Relaxed crystal structures

CaTcO3 (Pnma), relaxed in PBEsol:
{"group": "Pnma", "cell": {"a": 5.529, "b": 7.664, "c": 5.345}, "sites": [["Ca", "4c", 0.0553, 0.25, 0.486], ["Tc", "4a", 0, 0, 0], ["O", "4c", 0.4753, 0.25, 0.5917], ["O", "8d", 0.205, 0.5467, 0.7009]]}
